Relaxed structures from a DFT study of interstitial O in amorphous InGaZnO4 (cooled at 3 K/ps)

They can include metastable forms and reference structures, such as a clean host or a free molecule. Learned potentials proposed many of the starting structures, and made any amorphous part.

A periodic cell (Ga24In24O97Zn24, charge -2), relaxed in HSE06:
169
Lattice="12.854 0 0 0 12.854 0 0 0 12.854" pbc="T T T"
In 3.414 4.033 0.059
O 0.194 7.898 0.185
In 6.037 11.782 0.371
O 12.656 2.422 0.467
O 5.101 2.789 0.669
O 1.776 12.848 0.734
Ga 11.939 4.079 0.819
Zn 1.238 6.256 0.803
In 11.665 11.637 0.802
O 10.516 9.955 0.938
O 9.859 12.718 0.897
Ga 1.709 8.913 1.035
O 7.774 10.685 0.952
In 3.671 1.01 1.234
O 7.374 6.962 1.235
O 10.27 7.171 1.152
Ga 11.614 8.518 1.212
O 7.872 2.62 1.287
In 5.516 6.05 1.298
O 0.327 10.201 1.329
Zn 9.687 1.728 1.443
O 2.502 2.767 1.514
Zn 8.597 4.481 1.597
O 10.442 3.609 1.783
O 3.526 5.306 1.793
O 2.886 10.188 1.777
O 0.164 5.103 1.856
In 7.072 8.891 1.93
O 5.553 0.362 1.963
In 0.812 1.707 2.118
O 4.878 7.914 2.079
O 1.758 7.486 2.302
Zn 9.033 11.1 2.426
O 12.517 12.744 2.433
O 5.749 10.465 2.487
In 6.108 2.589 2.553
In 1.466 11.506 2.577
O 6.211 4.731 2.73
Ga 4.247 9.53 2.756
O 2.416 0.447 3.068
Zn 3.423 6.874 3.056
O 11.804 8.345 3.142
Zn 3.084 3.98 3.204
O 8.712 9.041 3.188
O 8.749 5.372 3.339
In 10.037 7.031 3.339
O 10.228 1.364 3.385
Zn 6.115 12.117 3.526
O 4.306 2.531 3.636
In 0.418 6.259 3.669
O 12.799 2.551 3.813
O 10.588 11.202 3.847
O 7.995 12.18 3.806
Ga 11.42 0.054 3.905
In 10.976 3.612 3.858
Ga 7.072 5.653 4.077
O 11.43 5.586 4.152
Ga 11.777 9.8 4.306
Ga 3.601 1.012 4.355
O 6.934 2.155 4.375
O 0.655 10.594 4.359
O 6.674 7.444 4.46
O 3.696 9.249 4.461
O 1.802 4.704 4.572
O 4.498 12.279 4.633
O 3.98 6.263 4.748
In 8.694 1.355 4.774
Zn 8.212 8.484 5.009
O 1.262 7.393 5.194
Zn 1.868 9.185 5.179
Zn 1.137 2.933 5.322
O 9.876 7.599 5.347
Zn 8.928 11.348 5.288
O 12.116 0.226 5.577
O 9.996 2.981 5.578
O 2.548 1.647 5.664
O 6.772 4.868 5.705
In 4.941 7.922 5.653
Zn 6.238 2.988 5.93
Ga 2.47 6.104 5.875
Ga 4.077 11.187 6.068
O 11.665 9.956 6.155
O 9.091 0.093 6.293
O 8.579 9.822 6.438
O 5.378 9.928 6.378
Zn 11.378 1.748 6.505
O 2.359 10.563 6.562
In 0.347 11.611 6.556
Zn 10.382 6.621 6.845
O 4.905 2.432 7.119
O 0.167 2.784 7.065
O 3.519 7.253 7.146
Ga 3.352 1.358 7.293
Ga 6.925 5.747 7.282
O 4.304 12.557 7.331
O 1.463 5.56 7.375
O 6.325 7.548 7.373
Ga 10.293 9.652 7.357
O 11.259 5.085 7.532
O 7.647 2.672 7.573
O 1.674 0.072 7.744
In 9.499 3.845 7.662
In 6.883 9.765 7.713
Ga 0.071 4.472 7.839
O 8.652 5.799 7.824
Zn 8.533 0.853 7.936
O 10.303 1.96 8.05
O 10.256 8.056 8.291
O 6.95 11.792 8.421
O 5.758 5.005 8.519
O 10.125 11.028 8.532
O 2.703 2.434 8.633
Zn 1.855 7.08 8.565
O 0.126 11.018 8.58
In 5.97 2.866 8.843
In 4.806 6.916 8.816
In 2.198 10.904 8.763
In 0.846 1.58 8.94
Ga 5.266 12.285 8.881
Zn 8.595 7.265 9.337
O 2.042 8.835 9.296
O 0.618 4.001 9.604
Zn 2.773 4.092 9.571
O 7.629 9.379 9.574
O 4.147 10.978 9.56
Zn 8.511 11.39 9.575
O 5.154 1.056 9.72
O 3.167 5.968 9.737
O 8.818 0.642 9.877
Ga 10.207 1.929 9.93
O 9.79 3.76 9.874
O 11.975 1.189 9.976
Zn 11.252 7.77 9.982
In 11.547 11.285 10.044
O 0.173 6.851 10.091
O 6.876 6.891 10.229
O 4.733 8.293 10.436
O 1.994 0.629 10.618
O 6.71 3.393 10.723
O 11.839 9.395 10.85
Ga 3.711 1.27 10.862
Ga 0.355 5.238 10.941
Zn 6.39 5.228 10.939
O 9.827 6.733 10.866
In 0.913 8.725 11.04
Ga 6.565 8.671 10.971
O 3.535 3.074 11.115
Ga 3.877 9.859 11.121
Ga 9.956 4.913 11.227
O 2.116 10.657 11.244
O 9.658 11.394 11.235
Zn 3.476 6.789 11.5
O 12.498 12.204 11.842
Ga 9.114 0.18 11.927
Zn 12.087 1.371 11.889
O 10.11 1.759 11.897
Ga 1.554 12.26 11.902
O 11.697 4.774 11.962
O 5.516 10.119 12.009
O 1.824 5.334 12.095
O 8.043 8.513 12.129
O 7.308 0.295 12.243
O 4.902 5.61 12.226
O 4.33 0.197 12.284
O 2.71 8.406 12.304
In 6.723 2.234 12.365
Zn 9.091 10.053 12.479
O 8.662 5.108 12.561
Ga 8.828 6.979 12.804
